Relaxed surfaces of Cu2HfSn (Fm-3m)

Miller indices refer to the conventional cell with roughly a = 6.3 Å. A slab's termination, or an adsorbate's site, needn't be the most stable one. Unless it was free, the lattice is the bulk crystal's, which may come from another functional.

A (110) slab with H added as an adsorbate (16 Cu, 1 H, 8 Hf and 8 Sn atoms), relaxed in RPBE with the first 16 atoms held:
33
Lattice="4.6025 6.5089 0 -4.6025 6.5089 0 0 0 21.9037" pbc="T T F"
Sn 0 3.254 6.022
Sn 0 9.763 6.022
Cu -2.301 5.003 6.169
Cu 2.301 5.003 6.169
Cu -2.301 8.014 6.169
Cu 2.301 8.014 6.169
Hf 0 0 6.432
Hf 0 6.509 6.432
Hf -2.301 3.254 8.522
Hf 2.301 3.254 8.522
Cu 0 1.717 8.551
Cu 0 4.791 8.551
Sn -2.301 6.509 8.574
Sn 2.301 6.509 8.574
Cu 0 8.226 8.551
Cu 0 11.3 8.551
Sn 0 3.254 10.793
Sn 0 9.763 10.823
Hf 0 0.053 10.887
Cu -2.358 4.969 10.853
Cu 2.358 4.969 10.853
Hf 0 6.456 10.887
Cu -2.244 8.049 10.853
Cu 2.244 8.049 10.853
Hf -2.1 3.254 12.964
Hf 2.1 3.254 12.964
Cu 0 8.371 13.176
Cu 0 11.156 13.176
Cu 0 1.422 13.364
Cu 0 5.087 13.364
Sn -2.301 6.509 13.371
Sn 2.301 6.509 13.371
H 0 3.254 13.872

A (110) slab with H added as an adsorbate (16 Cu, 1 H, 8 Hf and 8 Sn atoms), relaxed in RPBE with the first 16 atoms held:
33
Lattice="4.6025 6.5089 0 -4.6025 6.5089 0 0 0 21.9037" pbc="T T F"
Sn 0 3.254 6.022
Sn 0 9.763 6.022
Cu -2.301 5.003 6.169
Cu 2.301 5.003 6.169
Cu -2.301 8.014 6.169
Cu 2.301 8.014 6.169
Hf 0 0 6.432
Hf 0 6.509 6.432
Hf -2.301 3.254 8.522
Hf 2.301 3.254 8.522
Cu 0 1.717 8.551
Cu 0 4.791 8.551
Sn -2.301 6.509 8.574
Sn 2.301 6.509 8.574
Cu 0 8.226 8.551
Cu 0 11.3 8.551
Hf 0 0 10.823
Sn 0.018 3.254 10.826
Hf 0 6.509 10.823
Sn -0.018 9.763 10.826
Cu -2.301 4.992 10.878
Cu 2.301 4.958 10.934
Cu 2.301 8.026 10.878
Cu -2.301 8.06 10.934
Hf -2.301 3.254 12.957
Cu -0.004 1.707 13.114
Cu -0.004 4.802 13.114
Cu 0.004 8.216 13.114
Cu 0.004 11.311 13.114
Hf 2.301 3.254 13.272
Sn -2.301 6.485 13.403
Sn 2.301 6.533 13.403
H 2.301 3.254 15.114

A (110) slab with OH added as an adsorbate (16 Cu, 1 H, 8 Hf, 1 O and 8 Sn atoms), relaxed in RPBE with the first 16 atoms held:
34
Lattice="4.6025 6.5089 0 -4.6025 6.5089 0 0 0 21.9037" pbc="T T F"
Sn 0 3.254 6.022
Sn 0 9.763 6.022
Cu -2.301 5.003 6.169
Cu 2.301 5.003 6.169
Cu -2.301 8.014 6.169
Cu 2.301 8.014 6.169
Hf 0 0 6.432
Hf 0 6.509 6.432
Hf -2.301 3.254 8.522
Hf 2.301 3.254 8.522
Cu 0 1.717 8.551
Cu 0 4.791 8.551
Sn -2.301 6.509 8.574
Sn 2.301 6.509 8.574
Cu 0 8.226 8.551
Cu 0 11.3 8.551
Hf -0.009 0.013 10.814
Sn -0.045 3.255 10.804
Hf -0.01 6.496 10.815
Sn 0.029 9.763 10.812
Cu 2.307 4.987 10.853
Cu -2.296 8.03 10.853
Cu -2.314 4.895 11.049
Cu 2.288 8.122 11.048
Hf 2.243 3.255 12.936
Cu -0.105 1.767 13.096
Cu -0.105 4.742 13.098
Cu -0.034 8.25 13.079
Cu -0.033 11.276 13.077
Sn 2.245 6.43 13.352
Sn -2.359 6.587 13.352
Hf 2.22 9.763 13.695
O 2.169 9.76 15.606
H 1.603 9.749 16.386

A (110) slab (16 Cu, 8 Hf and 8 Sn atoms), relaxed in RPBE with the first 16 atoms held:
32
Lattice="4.6025 6.5089 0 -4.6025 6.5089 0 0 0 21.9037" pbc="T T F"
Sn 0 3.254 6.022
Sn 0 9.763 6.022
Cu -2.301 5.003 6.169
Cu 2.301 5.003 6.169
Cu -2.301 8.014 6.169
Cu 2.301 8.014 6.169
Hf 0 0 6.432
Hf 0 6.509 6.432
Hf -2.301 3.254 8.522
Hf 2.301 3.254 8.522
Cu 0 1.717 8.551
Cu 0 4.791 8.551
Sn -2.301 6.509 8.574
Sn 2.301 6.509 8.574
Cu 0 8.226 8.551
Cu 0 11.3 8.551
Sn -0.004 3.255 10.825
Sn -0.004 9.763 10.825
Cu -2.305 4.983 10.86
Cu 2.299 4.981 10.857
Hf -0.004 6.508 10.873
Hf 4.598 6.51 10.872
Cu -2.304 8.037 10.858
Cu 2.298 8.035 10.859
Hf 2.289 3.255 12.964
Hf 2.289 9.763 12.965
Cu -0.014 1.747 13.208
Cu -0.014 4.763 13.21
Cu -0.014 8.254 13.208
Cu -0.012 11.272 13.207
Sn -2.313 6.509 13.381
Sn 2.291 6.508 13.38
